Relaxed structures from a DFT study of Al on Ti's site at the prismatic ⟨a⟩ edge dislocation in Ti (P63/mmc)

They can include metastable forms and reference structures, such as a clean host or a free molecule. Learned potentials proposed many of the starting structures, and made any amorphous part.

The defect in the dipole's cell (AlTi647), relaxed in PBEsol with the first 426 atoms held:
648
Lattice="39.0903 0 0 1.3669 30.2865 0 0 0 9.1859" pbc="T T T"
Ti 35.373 1.464 0.001
Ti 38.375 1.549 0.001
Ti 2.349 1.72 0.001
Ti 5.351 1.794 0.001
Ti 8.366 1.8 0.001
Ti 11.387 1.804 0.001
Ti 14.396 1.802 0.001
Ti 36.849 3.979 0.001
Ti 0.764 4.079 0.001
Ti 3.854 4.269 0.001
Ti 6.862 4.295 0.001
Ti 9.87 4.295 0.001
Ti 12.877 4.305 0.001
Ti 38.282 6.525 0.001
Ti 2.228 6.642 0.002
Ti 5.391 6.898 0.001
Ti 8.375 6.884 0.002
Ti 11.351 6.891 0.001
Ti 36.578 9 0.001
Ti 39.423 9.109 0.001
Ti 3.113 9.296 0.001
Ti 5.839 9.607 0.001
Ti 8.523 9.632 0
Ti 11.192 9.638 0.001
Ti 37.869 11.627 0.001
Ti 1.561 11.802 0.001
Ti 4.327 12.024 0.001
Ti 7.117 12.158 0
Ti 9.85 12.176 0
Ti 12.583 12.172 0
Ti 36.386 14.142 0.001
Ti 39.161 14.312 0.001
Ti 2.85 14.49 0
Ti 5.649 14.619 0
Ti 14.035 14.642 0
Ti 8.451 14.713 0
Ti 11.234 14.721 0
Ti 34.924 16.655 0.001
Ti 37.693 16.821 0.001
Ti 1.383 16.986 0.001
Ti 4.19 17.102 0
Ti 15.478 17.134 0
Ti 7.008 17.199 0
Ti 12.66 17.216 0
Ti 9.834 17.254 0
Ti 30.769 19.231 0.002
Ti 33.468 19.152 0.001
Ti 36.209 19.306 0.001
Ti 19.756 19.527 0.001
Ti 38.987 19.47 0.001
Ti 2.712 19.585 0
Ti 16.933 19.626 0.001
Ti 5.546 19.679 0
Ti 8.393 19.742 0
Ti 14.098 19.705 0
Ti 11.25 19.751 0
Ti 34.741 21.741 0.002
Ti 24.06 21.888 0.001
Ti 32.104 21.859 0
Ti 37.467 21.936 0.001
Ti 1.205 22.046 0.001
Ti 21.252 21.999 0.001
Ti 4.048 22.139 0
Ti 18.423 22.095 0.001
Ti 6.919 22.209 0
Ti 9.806 22.24 0
Ti 12.693 22.23 0
Ti 15.567 22.177 0
Ti 26.202 24.34 0.001
Ti 35.342 24.343 0.001
Ti 29.25 24.415 0.001
Ti 32.283 24.418 0.001
Ti 23.085 24.453 0.001
Ti 38.474 24.483 0.001
Ti 2.381 24.583 0.001
Ti 17.145 24.63 0.001
Ti 20.098 24.551 0.001
Ti 5.343 24.656 0.001
Ti 8.299 24.703 0.001
Ti 11.252 24.716 0.001
Ti 14.201 24.69 0
Ti 24.738 26.79 0.001
Ti 27.73 26.785 0.001
Ti 30.761 26.802 0.001
Ti 33.795 26.784 0.001
Ti 36.793 26.791 0.001
Ti 21.702 26.948 0.001
Ti 39.858 26.967 0.001
Ti 3.774 27.076 0.001
Ti 6.763 27.138 0.001
Ti 15.732 27.129 0.001
Ti 18.709 27.059 0.001
Ti 9.754 27.17 0.001
Ti 12.748 27.167 0.001
Ti 32.27 29.225 0.001
Ti 35.273 29.254 0.001
Ti 38.268 29.313 0.001
Ti 2.236 29.48 0.001
Ti 20.234 29.476 0.001
Ti 5.241 29.573 0.001
Ti 8.236 29.614 0.001
Ti 11.249 29.623 0.001
Ti 14.257 29.614 0.001
Ti 17.243 29.571 0.001
Ti 33.896 0.686 2.298
Ti 36.899 0.769 2.298
Ti 0.867 0.935 2.298
Ti 3.864 1.004 2.298
Ti 6.856 1.041 2.298
Ti 9.875 1.048 2.298
Ti 12.889 1.037 2.298
Ti 15.872 0.995 2.297
Ti 35.368 3.178 2.298
Ti 38.373 3.281 2.298
Ti 2.346 3.454 2.298
Ti 5.339 3.489 2.298
Ti 8.357 3.471 2.298
Ti 11.383 3.473 2.298
Ti 14.395 3.491 2.297
Ti 36.776 5.669 2.298
Ti 0.678 5.772 2.298
Ti 3.771 5.925 2.298
Ti 6.843 5.861 2.298
Ti 9.865 5.852 2.298
Ti 12.887 5.869 2.298
Ti 38.002 8.199 2.298
Ti 1.756 8.311 2.298
Ti 7.156 8.42 2.299
Ti 9.861 8.409 2.297
Ti 12.566 8.43 2.298
Ti 4.507 8.522 2.297
Ti 36.501 10.655 2.298
Ti 39.325 10.765 2.298
Ti 3.027 10.933 2.298
Ti 8.491 11.031 2.296
Ti 11.216 11.036 2.297
Ti 5.783 11.106 2.297
Ti 37.844 13.247 2.298
Ti 1.539 13.408 2.297
Ti 4.312 13.583 2.297
Ti 7.101 13.678 2.296
Ti 9.845 13.676 2.296
Ti 12.59 13.691 2.296
Ti 36.382 15.738 2.298
Ti 39.16 15.911 2.297
Ti 2.842 16.089 2.297
Ti 5.642 16.208 2.297
Ti 14.029 16.231 2.296
Ti 8.444 16.283 2.297
Ti 11.225 16.29 2.296
Ti 32.136 18.089 2.298
Ti 34.911 18.2 2.297
Ti 37.671 18.414 2.297
Ti 1.352 18.601 2.297
Ti 4.16 18.729 2.297
Ti 18.306 18.656 2.297
Ti 6.988 18.82 2.297
Ti 12.653 18.835 2.297
Ti 15.484 18.76 2.297
Ti 9.82 18.866 2.297
Ti 28.109 20.615 2.298
Ti 30.764 20.632 2.299
Ti 33.42 20.626 2.297
Ti 25.404 20.86 2.297
Ti 36.125 20.921 2.298
Ti 22.653 21.05 2.297
Ti 38.881 21.12 2.297
Ti 2.621 21.239 2.297
Ti 19.839 21.173 2.297
Ti 5.482 21.335 2.297
Ti 16.987 21.277 2.297
Ti 8.358 21.395 2.297
Ti 11.242 21.402 2.297
Ti 14.12 21.357 2.297
Ti 27.789 23.342 2.298
Ti 30.766 23.388 2.298
Ti 33.743 23.352 2.298
Ti 24.649 23.554 2.298
Ti 36.908 23.605 2.297
Ti 21.61 23.662 2.297
Ti 39.953 23.716 2.297
Ti 3.851 23.811 2.297
Ti 15.668 23.847 2.297
Ti 18.626 23.76 2.297
Ti 6.816 23.886 2.297
Ti 9.772 23.919 2.297
Ti 12.721 23.905 2.297
Ti 26.248 25.973 2.297
Ti 29.251 25.974 2.297
Ti 32.269 25.979 2.297
Ti 35.276 25.988 2.297
Ti 23.175 26.125 2.297
Ti 20.179 26.227 2.297
Ti 38.375 26.168 2.297
Ti 2.291 26.268 2.297
Ti 5.279 26.346 2.297
Ti 17.201 26.312 2.297
Ti 8.265 26.399 2.297
Ti 11.247 26.414 2.297
Ti 14.226 26.38 2.297
Ti 30.754 28.475 2.297
Ti 33.778 28.474 2.297
Ti 36.784 28.528 2.297
Ti 21.695 28.668 2.297
Ti 39.85 28.698 2.297
Ti 3.764 28.789 2.297
Ti 6.75 28.849 2.297
Ti 15.731 28.833 2.297
Ti 18.706 28.764 2.297
Ti 9.744 28.885 2.297
Ti 12.745 28.879 2.297
Ti 35.373 1.464 4.594
Ti 38.375 1.549 4.594
Ti 2.349 1.72 4.594
Ti 5.351 1.794 4.594
Ti 8.366 1.8 4.594
Ti 11.387 1.803 4.594
Ti 14.396 1.802 4.594
Ti 36.849 3.979 4.594
Ti 0.764 4.079 4.594
Ti 3.854 4.269 4.594
Ti 6.862 4.295 4.594
Ti 9.87 4.295 4.594
Ti 12.877 4.305 4.594
Ti 38.282 6.525 4.594
Ti 2.228 6.642 4.595
Ti 5.39 6.898 4.594
Ti 8.375 6.884 4.595
Ti 11.351 6.89 4.594
Ti 36.578 9 4.594
Ti 39.423 9.109 4.594
Ti 3.113 9.296 4.594
Ti 5.839 9.607 4.594
Ti 8.523 9.632 4.593
Ti 11.192 9.638 4.594
Ti 37.869 11.626 4.594
Ti 1.561 11.802 4.594
Ti 4.327 12.024 4.593
Ti 7.117 12.158 4.593
Ti 9.85 12.176 4.593
Ti 12.583 12.172 4.593
Ti 36.386 14.142 4.594
Ti 39.161 14.313 4.594
Ti 2.85 14.49 4.593
Ti 5.649 14.619 4.593
Ti 14.035 14.642 4.593
Ti 8.451 14.714 4.593
Ti 11.234 14.721 4.593
Ti 34.924 16.655 4.594
Ti 37.693 16.821 4.594
Ti 1.383 16.986 4.594
Ti 4.19 17.102 4.593
Ti 15.478 17.134 4.593
Ti 7.008 17.199 4.593
Ti 12.66 17.216 4.593
Ti 9.834 17.254 4.593
Ti 30.769 19.231 4.595
Ti 33.469 19.152 4.594
Ti 36.209 19.306 4.594
Ti 19.756 19.527 4.594
Ti 38.987 19.47 4.594
Ti 2.712 19.585 4.593
Ti 16.933 19.626 4.593
Ti 5.546 19.679 4.593
Ti 8.393 19.742 4.593
Ti 14.098 19.705 4.593
Ti 11.25 19.751 4.593
Ti 26.777 21.735 4.591
Ti 34.741 21.741 4.595
Ti 24.06 21.888 4.594
Ti 29.419 21.854 4.593
Ti 32.104 21.858 4.592
Ti 37.467 21.935 4.594
Ti 1.205 22.046 4.594
Ti 21.252 21.999 4.594
Ti 4.048 22.139 4.593
Ti 18.423 22.095 4.593
Ti 6.919 22.209 4.593
Ti 9.806 22.24 4.593
Ti 12.693 22.23 4.593
Ti 15.567 22.177 4.593
Ti 26.202 24.34 4.594
Ti 35.342 24.343 4.594
Ti 29.249 24.415 4.594
Ti 32.283 24.418 4.594
Ti 23.085 24.453 4.594
Ti 38.474 24.483 4.594
Ti 2.381 24.582 4.593
Ti 17.145 24.63 4.593
Ti 20.098 24.551 4.594
Ti 5.343 24.656 4.594
Ti 8.299 24.703 4.593
Ti 11.252 24.716 4.593
Ti 14.201 24.69 4.593
Ti 24.738 26.79 4.594
Ti 27.73 26.785 4.594
Ti 30.761 26.802 4.594
Ti 33.795 26.784 4.594
Ti 36.793 26.791 4.594
Ti 21.702 26.948 4.594
Ti 39.858 26.967 4.594
Ti 3.774 27.076 4.594
Ti 6.763 27.138 4.594
Ti 15.732 27.129 4.594
Ti 18.709 27.059 4.594
Ti 9.754 27.17 4.594
Ti 12.748 27.167 4.594
Ti 32.27 29.225 4.594
Ti 35.273 29.254 4.594
Ti 38.268 29.313 4.594
Ti 2.236 29.48 4.594
Ti 20.234 29.476 4.594
Ti 5.241 29.573 4.594
Ti 8.236 29.614 4.594
Ti 11.249 29.623 4.594
Ti 14.257 29.615 4.594
Ti 17.243 29.571 4.594
Ti 33.896 0.685 6.891
Ti 36.899 0.769 6.89
Ti 0.867 0.935 6.891
Ti 3.864 1.004 6.89
Ti 6.856 1.041 6.891
Ti 9.875 1.048 6.891
Ti 12.889 1.037 6.89
Ti 15.872 0.995 6.89
Ti 35.368 3.178 6.891
Ti 38.373 3.281 6.891
Ti 2.346 3.454 6.891
Ti 5.339 3.489 6.891
Ti 8.357 3.471 6.891
Ti 11.383 3.473 6.891
Ti 14.395 3.491 6.89
Ti 36.776 5.669 6.891
Ti 0.678 5.773 6.891
Ti 3.771 5.925 6.891
Ti 6.843 5.861 6.89
Ti 9.865 5.852 6.891
Ti 12.887 5.869 6.891
Ti 38.002 8.199 6.891
Ti 1.756 8.311 6.891
Ti 7.156 8.42 6.893
Ti 9.861 8.409 6.89
Ti 12.566 8.43 6.89
Ti 4.507 8.522 6.89
Ti 36.501 10.655 6.891
Ti 39.325 10.765 6.891
Ti 3.027 10.933 6.891
Ti 8.491 11.031 6.889
Ti 11.216 11.037 6.89
Ti 5.783 11.106 6.89
Ti 37.844 13.247 6.891
Ti 1.539 13.408 6.89
Ti 4.312 13.583 6.89
Ti 7.101 13.678 6.889
Ti 9.845 13.676 6.89
Ti 12.59 13.691 6.889
Ti 36.382 15.738 6.891
Ti 39.16 15.911 6.89
Ti 2.842 16.089 6.89
Ti 5.642 16.209 6.89
Ti 14.029 16.231 6.89
Ti 8.444 16.283 6.89
Ti 11.226 16.29 6.89
Ti 32.136 18.089 6.891
Ti 34.912 18.2 6.89
Ti 37.67 18.414 6.89
Ti 1.352 18.601 6.89
Ti 4.16 18.729 6.89
Ti 18.306 18.656 6.89
Ti 6.988 18.82 6.89
Ti 12.653 18.835 6.89
Ti 15.484 18.76 6.89
Ti 9.82 18.866 6.89
Ti 28.108 20.614 6.891
Ti 30.764 20.632 6.891
Ti 33.42 20.626 6.89
Ti 25.404 20.861 6.89
Ti 36.125 20.92 6.891
Ti 22.653 21.05 6.89
Ti 38.881 21.12 6.891
Ti 2.621 21.239 6.89
Ti 19.839 21.173 6.89
Ti 5.482 21.335 6.89
Ti 16.987 21.277 6.89
Ti 8.358 21.395 6.89
Ti 11.242 21.402 6.89
Ti 14.12 21.357 6.89
Ti 27.79 23.342 6.891
Ti 30.766 23.387 6.891
Ti 33.743 23.352 6.891
Ti 24.649 23.554 6.891
Ti 36.907 23.605 6.89
Ti 21.61 23.662 6.89
Ti 39.953 23.716 6.89
Ti 3.851 23.811 6.89
Ti 15.668 23.847 6.89
Ti 18.626 23.76 6.89
Ti 6.816 23.886 6.89
Ti 9.772 23.919 6.89
Ti 12.721 23.905 6.89
Ti 26.248 25.973 6.89
Ti 29.251 25.974 6.89
Ti 32.269 25.979 6.89
Ti 35.276 25.987 6.89
Ti 23.175 26.124 6.89
Ti 20.179 26.227 6.89
Ti 38.375 26.168 6.89
Ti 2.291 26.268 6.89
Ti 5.279 26.346 6.89
Ti 17.201 26.312 6.89
Ti 8.265 26.399 6.89
Ti 11.247 26.414 6.89
Ti 14.226 26.38 6.89
Ti 30.754 28.475 6.89
Ti 33.778 28.474 6.89
Ti 36.784 28.528 6.89
Ti 21.695 28.668 6.89
Ti 39.85 28.698 6.89
Ti 3.764 28.789 6.89
Ti 6.75 28.849 6.89
Ti 15.731 28.832 6.89
Ti 18.706 28.764 6.89
Ti 9.744 28.885 6.89
Ti 12.745 28.879 6.89
Ti 26.777 21.735 9.185
Ti 29.419 21.854 9.185
Ti 26.388 1.416 0.001
Ti 29.382 1.393 0.001
Ti 32.385 1.412 0.001
Ti 23.414 1.478 0.001
Ti 20.429 1.578 0.001
Ti 17.388 1.732 0.001
Ti 24.913 3.93 0.001
Ti 27.892 3.88 0.001
Ti 30.867 3.87 0.001
Ti 33.858 3.911 0.002
Ti 21.941 4.018 0.001
Ti 18.954 4.114 0.001
Ti 15.882 4.29 0.001
Ti 26.394 6.407 0.001
Ti 29.364 6.374 0.001
Ti 32.33 6.379 0.001
Ti 35.3 6.435 0.001
Ti 23.521 6.489 0
Ti 20.528 6.584 0.001
Ti 17.487 6.688 0.001
Ti 14.337 6.916 0.001
Ti 27.915 8.923 0.002
Ti 30.819 8.88 0.002
Ti 33.703 8.912 0.001
Al 25.07 8.953 0.001
Ti 22.24 9.087 0.001
Ti 19.39 9.174 0.001
Ti 16.611 9.344 0.001
Ti 13.878 9.624 0.001
Ti 26.561 11.434 0.001
Ti 29.387 11.425 0.001
Ti 32.227 11.433 0.001
Ti 23.725 11.527 0.001
Ti 35.057 11.507 0.001
Ti 20.927 11.709 0.001
Ti 18.14 11.868 0.001
Ti 15.37 12.056 0.001
Ti 27.99 14.008 0.001
Ti 30.792 13.969 0.001
Ti 33.587 14.032 0.001
Ti 25.19 14.08 0.002
Ti 22.402 14.232 0.001
Ti 19.618 14.383 0.001
Ti 16.834 14.532 0.001
Ti 26.633 16.621 0.001
Ti 29.407 16.56 0.002
Ti 32.143 16.575 0.002
Ti 23.857 16.756 0.001
Ti 21.085 16.898 0.001
Ti 18.288 17.035 0.001
Ti 28.066 19.146 0.002
Ti 25.329 19.259 0.001
Ti 22.558 19.405 0.001
Ti 29.246 29.225 0.001
Ti 23.262 29.32 0.001
Ti 26.247 29.257 0.001
Ti 24.876 0.68 2.3
Ti 27.875 0.652 2.296
Ti 30.891 0.658 2.297
Ti 21.884 0.762 2.296
Ti 18.856 0.922 2.296
Ti 26.389 3.118 2.297
Ti 29.375 3.11 2.3
Ti 32.372 3.127 2.297
Ti 23.401 3.176 2.298
Ti 20.418 3.297 2.3
Ti 17.381 3.456 2.296
Ti 24.947 5.59 2.323
Ti 27.889 5.579 2.295
Ti 30.848 5.571 2.294
Ti 33.809 5.606 2.298
Ti 22.013 5.701 2.295
Ti 19.029 5.798 2.292
Ti 15.955 5.939 2.297
Ti 29.364 8.048 2.296
Ti 26.473 8.086 2.288
Ti 32.259 8.056 2.3
Ti 35.145 8.111 2.297
Ti 20.8 8.246 2.295
Ti 23.651 8.154 2.288
Ti 17.968 8.351 2.299
Ti 15.217 8.543 2.296
Ti 30.817 10.539 2.297
Ti 25.108 10.581 2.286
Ti 27.979 10.564 2.322
Ti 33.664 10.571 2.297
Ti 22.252 10.726 2.322
Ti 19.458 10.829 2.295
Ti 16.679 10.976 2.296
Ti 13.924 11.123 2.297
Ti 29.381 13.047 2.299
Ti 26.548 13.088 2.293
Ti 32.214 13.052 2.3
Ti 35.034 13.135 2.297
Ti 23.741 13.185 2.291
Ti 20.934 13.332 2.298
Ti 18.155 13.47 2.299
Ti 15.38 13.615 2.296
Ti 30.784 15.544 2.296
Ti 27.976 15.587 2.3
Ti 33.585 15.617 2.297
Ti 25.183 15.689 2.293
Ti 22.401 15.832 2.3
Ti 19.618 15.994 2.295
Ti 16.835 16.133 2.296
Ti 29.407 18.08 2.298
Ti 26.638 18.163 2.298
Ti 23.876 18.343 2.298
Ti 21.103 18.514 2.297
Ti 24.735 28.514 2.297
Ti 27.734 28.468 2.297
Ti 26.396 1.414 4.594
Ti 29.383 1.39 4.594
Ti 32.384 1.412 4.594
Ti 23.405 1.475 4.594
Ti 20.428 1.574 4.594
Ti 17.39 1.731 4.594
Ti 24.915 3.911 4.594
Ti 27.881 3.886 4.594
Ti 30.873 3.872 4.594
Ti 33.861 3.91 4.594
Ti 21.949 4.022 4.594
Ti 18.947 4.119 4.594
Ti 15.88 4.288 4.594
Ti 26.435 6.414 4.594
Ti 29.378 6.363 4.594
Ti 32.332 6.374 4.594
Ti 35.3 6.436 4.594
Ti 23.475 6.49 4.593
Ti 20.507 6.576 4.594
Ti 17.489 6.684 4.594
Ti 14.336 6.918 4.594
Ti 27.929 8.886 4.595
Ti 30.811 8.882 4.594
Ti 33.706 8.914 4.594
Ti 22.224 9.05 4.594
Ti 25.07 8.959 4.594
Ti 19.394 9.182 4.594
Ti 16.607 9.343 4.594
Ti 13.877 9.625 4.594
Ti 29.403 11.43 4.594
Ti 32.233 11.428 4.594
Ti 26.544 11.477 4.595
Ti 35.056 11.508 4.594
Ti 23.741 11.574 4.594
Ti 20.908 11.715 4.594
Ti 18.135 11.864 4.594
Ti 15.37 12.057 4.593
Ti 27.988 13.997 4.594
Ti 30.791 13.977 4.594
Ti 33.59 14.035 4.594
Ti 25.19 14.1 4.594
Ti 22.406 14.215 4.594
Ti 19.621 14.391 4.594
Ti 16.832 14.534 4.593
Ti 26.63 16.624 4.595
Ti 29.409 16.562 4.595
Ti 32.143 16.574 4.595
Ti 23.862 16.755 4.594
Ti 21.082 16.899 4.594
Ti 18.288 17.034 4.594
Ti 28.066 19.146 4.595
Ti 25.329 19.261 4.594
Ti 22.558 19.404 4.594
Ti 29.246 29.226 4.594
Ti 23.263 29.32 4.594
Ti 26.247 29.253 4.594
Ti 24.876 0.68 6.888
Ti 27.875 0.652 6.892
Ti 30.891 0.658 6.891
Ti 21.884 0.762 6.892
Ti 18.856 0.922 6.891
Ti 26.389 3.118 6.892
Ti 29.375 3.11 6.888
Ti 32.373 3.127 6.891
Ti 23.4 3.176 6.891
Ti 20.418 3.297 6.888
Ti 17.381 3.455 6.891
Ti 24.947 5.589 6.865
Ti 27.889 5.579 6.893
Ti 30.848 5.571 6.894
Ti 33.809 5.605 6.891
Ti 22.013 5.701 6.892
Ti 19.029 5.798 6.895
Ti 15.955 5.939 6.89
Ti 29.364 8.048 6.893
Ti 26.473 8.086 6.901
Ti 32.259 8.056 6.889
Ti 35.145 8.111 6.891
Ti 20.799 8.245 6.892
Ti 23.652 8.153 6.902
Ti 17.968 8.351 6.888
Ti 15.217 8.543 6.892
Ti 30.816 10.539 6.891
Ti 25.107 10.58 6.902
Ti 27.979 10.564 6.866
Ti 33.664 10.571 6.892
Ti 22.253 10.727 6.865
Ti 19.458 10.829 6.892
Ti 16.679 10.976 6.891
Ti 13.924 11.123 6.89
Ti 29.381 13.047 6.89
Ti 26.549 13.089 6.896
Ti 32.213 13.052 6.888
Ti 35.034 13.135 6.891
Ti 23.741 13.184 6.896
Ti 20.934 13.332 6.889
Ti 18.155 13.47 6.888
Ti 15.38 13.615 6.89
Ti 30.784 15.544 6.892
Ti 27.976 15.587 6.889
Ti 33.585 15.617 6.891
Ti 25.183 15.688 6.895
Ti 22.401 15.831 6.887
Ti 19.618 15.994 6.892
Ti 16.834 16.133 6.89
Ti 29.407 18.08 6.891
Ti 26.638 18.162 6.891
Ti 23.876 18.343 6.89
Ti 21.103 18.515 6.891
Ti 24.735 28.513 6.89
Ti 27.734 28.468 6.891

The defect in the perfect supercell (AlTi255), relaxed in PBEsol with the first 38 atoms held:
256
Lattice="23.2114 0 0 11.6057 20.1017 0 0 0 9.1859" pbc="T T T"
Ti 11.606 1.675 0
Ti 11.606 6.701 0
Ti 10.155 9.213 0
Ti 13.056 9.213 0
Ti 17.409 11.726 0
Ti 29.014 11.726 0
Ti 21.761 14.239 0
Ti 24.662 14.239 0
Ti 23.212 16.751 0
Ti 11.606 3.35 2.297
Ti 11.606 8.376 2.297
Ti 7.254 10.888 2.297
Ti 15.958 10.888 2.297
Ti 20.31 13.401 2.297
Ti 23.212 13.401 2.297
Ti 26.113 13.401 2.297
Ti 21.761 15.914 2.297
Ti 24.662 15.914 2.297
Ti 23.212 18.427 2.297
Ti 11.606 1.675 4.593
Ti 11.606 6.701 4.593
Ti 10.155 9.213 4.593
Ti 13.056 9.213 4.593
Ti 17.409 11.726 4.593
Ti 29.014 11.726 4.593
Ti 21.761 14.239 4.593
Ti 24.662 14.239 4.593
Ti 23.212 16.751 4.593
Ti 11.606 3.35 6.889
Ti 11.606 8.376 6.889
Ti 7.254 10.888 6.889
Ti 15.958 10.888 6.889
Ti 20.31 13.401 6.889
Ti 23.212 13.401 6.889
Ti 26.113 13.401 6.889
Ti 21.761 15.914 6.889
Ti 24.662 15.914 6.889
Ti 23.212 18.427 6.889
Ti 2.873 1.701 0.002
Ti 5.798 1.678 0.001
Ti 8.698 1.674 0.001
Ti 14.516 1.675 0
Ti 17.417 1.678 0
Ti 20.343 1.702 -0.001
Al 23.213 1.675 0
Ti 21.756 4.15 0.002
Ti 24.671 4.149 0.002
Ti 4.359 4.191 0.001
Ti 7.257 4.191 0.001
Ti 10.158 4.187 0
Ti 13.057 4.187 0
Ti 15.958 4.192 0
Ti 18.856 4.191 0.001
Ti 5.808 6.701 0.001
Ti 8.705 6.701 0
Ti 14.508 6.701 0
Ti 17.407 6.701 0.001
Ti 20.312 6.694 0.001
Ti 23.213 6.684 0.001
Ti 26.113 6.694 0.001
Ti 7.254 9.216 0
Ti 15.959 9.216 0
Ti 18.865 9.208 0.001
Ti 21.763 9.206 0.001
Ti 24.662 9.206 0.001
Ti 27.559 9.208 0.001
Ti 8.704 11.726 0
Ti 11.607 11.726 0
Ti 14.51 11.725 0
Ti 20.312 11.725 0
Ti 23.212 11.724 0
Ti 26.113 11.726 0
Ti 10.159 14.236 0
Ti 13.056 14.236 0
Ti 15.957 14.246 0
Ti 18.86 14.24 0
Ti 27.566 14.241 0
Ti 30.469 14.246 0
Ti 11.607 16.746 0
Ti 14.503 16.755 0.001
Ti 17.403 16.756 0
Ti 20.309 16.753 0
Ti 26.116 16.753 0
Ti 29.023 16.757 0
Ti 31.923 16.756 0
Ti 13.021 19.278 0.002
Ti 15.945 19.273 0.001
Ti 18.854 19.267 0.001
Ti 21.761 19.264 0
Ti 24.666 19.265 0
Ti 27.573 19.268 0
Ti 30.483 19.275 0
Ti 1.426 0.85 2.29
Ti 4.338 0.841 2.294
Ti 7.246 0.837 2.298
Ti 10.152 0.837 2.296
Ti 13.058 0.837 2.296
Ti 15.964 0.837 2.299
Ti 18.873 0.843 2.294
Ti 21.782 0.849 2.289
Ti 23.211 3.322 2.291
Ti 2.93 3.366 2.319
Ti 5.815 3.353 2.298
Ti 8.707 3.35 2.296
Ti 14.504 3.351 2.296
Ti 17.396 3.354 2.298
Ti 20.281 3.367 2.318
Ti 21.763 5.849 2.295
Ti 24.659 5.848 2.294
Ti 4.361 5.871 2.298
Ti 7.256 5.864 2.299
Ti 10.155 5.863 2.296
Ti 13.055 5.862 2.296
Ti 15.954 5.865 2.299
Ti 18.849 5.87 2.298
Ti 5.804 8.378 2.296
Ti 8.704 8.375 2.296
Ti 14.506 8.376 2.296
Ti 17.406 8.378 2.296
Ti 20.312 8.369 2.299
Ti 23.21 8.367 2.295
Ti 26.108 8.369 2.299
Ti 10.154 10.887 2.296
Ti 13.056 10.887 2.296
Ti 18.86 10.886 2.296
Ti 21.761 10.883 2.296
Ti 24.661 10.884 2.296
Ti 27.562 10.886 2.297
Ti 8.703 13.398 2.295
Ti 11.605 13.397 2.299
Ti 14.508 13.397 2.295
Ti 17.407 13.402 2.296
Ti 29.015 13.402 2.296
Ti 10.152 15.901 2.298
Ti 13.058 15.9 2.297
Ti 15.954 15.919 2.299
Ti 18.855 15.916 2.296
Ti 27.567 15.916 2.296
Ti 30.468 15.919 2.298
Ti 11.607 18.392 2.317
Ti 14.496 18.435 2.295
Ti 17.401 18.429 2.294
Ti 20.306 18.427 2.296
Ti 26.117 18.428 2.296
Ti 29.022 18.43 2.294
Ti 31.927 18.435 2.293
Ti 2.891 1.668 4.594
Ti 5.79 1.678 4.594
Ti 8.701 1.676 4.593
Ti 14.513 1.677 4.593
Ti 17.424 1.679 4.593
Ti 20.324 1.67 4.592
Ti 23.213 1.675 4.594
Ti 4.371 4.198 4.594
Ti 7.262 4.188 4.593
Ti 10.158 4.187 4.593
Ti 13.057 4.188 4.593
Ti 15.953 4.188 4.594
Ti 18.844 4.198 4.594
Ti 21.775 4.182 4.594
Ti 24.652 4.182 4.595
Ti 5.807 6.707 4.593
Ti 8.708 6.702 4.593
Ti 14.505 6.703 4.593
Ti 17.407 6.708 4.594
Ti 20.316 6.688 4.594
Ti 23.213 6.696 4.594
Ti 26.109 6.687 4.594
Ti 7.254 9.215 4.593
Ti 15.959 9.215 4.593
Ti 18.862 9.21 4.594
Ti 21.764 9.211 4.594
Ti 24.66 9.211 4.593
Ti 27.563 9.209 4.594
Ti 8.704 11.726 4.593
Ti 11.607 11.722 4.593
Ti 14.509 11.726 4.593
Ti 20.311 11.725 4.593
Ti 23.212 11.726 4.593
Ti 26.113 11.725 4.593
Ti 10.153 14.234 4.593
Ti 13.062 14.233 4.593
Ti 15.956 14.242 4.593
Ti 18.859 14.24 4.593
Ti 27.566 14.241 4.593
Ti 30.469 14.243 4.593
Ti 11.607 16.732 4.594
Ti 14.499 16.763 4.593
Ti 17.409 16.755 4.593
Ti 20.311 16.752 4.593
Ti 26.114 16.752 4.593
Ti 29.017 16.757 4.593
Ti 31.927 16.763 4.593
Ti 13.059 19.278 4.594
Ti 15.955 19.267 4.594
Ti 18.857 19.263 4.593
Ti 21.76 19.264 4.593
Ti 24.666 19.265 4.593
Ti 27.57 19.264 4.594
Ti 30.472 19.268 4.593
Ti 33.369 19.277 4.593
Ti 1.428 0.85 6.896
Ti 4.338 0.842 6.893
Ti 7.246 0.837 6.888
Ti 10.152 0.837 6.89
Ti 13.058 0.838 6.89
Ti 15.964 0.837 6.888
Ti 18.872 0.843 6.892
Ti 21.783 0.85 6.896
Ti 23.211 3.324 6.897
Ti 2.93 3.366 6.869
Ti 5.814 3.354 6.889
Ti 8.707 3.35 6.891
Ti 14.504 3.351 6.891
Ti 17.396 3.354 6.89
Ti 20.282 3.367 6.87
Ti 21.762 5.848 6.894
Ti 24.659 5.847 6.893
Ti 4.361 5.87 6.89
Ti 7.255 5.864 6.888
Ti 10.155 5.862 6.89
Ti 13.055 5.863 6.89
Ti 15.954 5.865 6.888
Ti 18.849 5.871 6.89
Ti 5.804 8.378 6.891
Ti 8.704 8.375 6.89
Ti 14.506 8.376 6.89
Ti 17.406 8.378 6.891
Ti 20.313 8.369 6.889
Ti 23.211 8.367 6.893
Ti 26.108 8.369 6.888
Ti 10.154 10.887 6.89
Ti 13.056 10.887 6.89
Ti 18.86 10.886 6.89
Ti 21.761 10.884 6.89
Ti 24.661 10.884 6.89
Ti 27.562 10.886 6.89
Ti 8.703 13.398 6.891
Ti 11.605 13.397 6.888
Ti 14.508 13.397 6.891
Ti 17.407 13.402 6.89
Ti 29.015 13.402 6.89
Ti 10.152 15.901 6.889
Ti 13.058 15.9 6.889
Ti 15.954 15.919 6.888
Ti 18.855 15.916 6.89
Ti 27.567 15.917 6.89
Ti 30.468 15.919 6.888
Ti 11.606 18.393 6.869
Ti 14.496 18.434 6.893
Ti 17.402 18.43 6.892
Ti 20.306 18.427 6.89
Ti 26.117 18.428 6.89
Ti 29.022 18.431 6.893
Ti 31.927 18.435 6.892
Ti 33.406 19.278 9.185
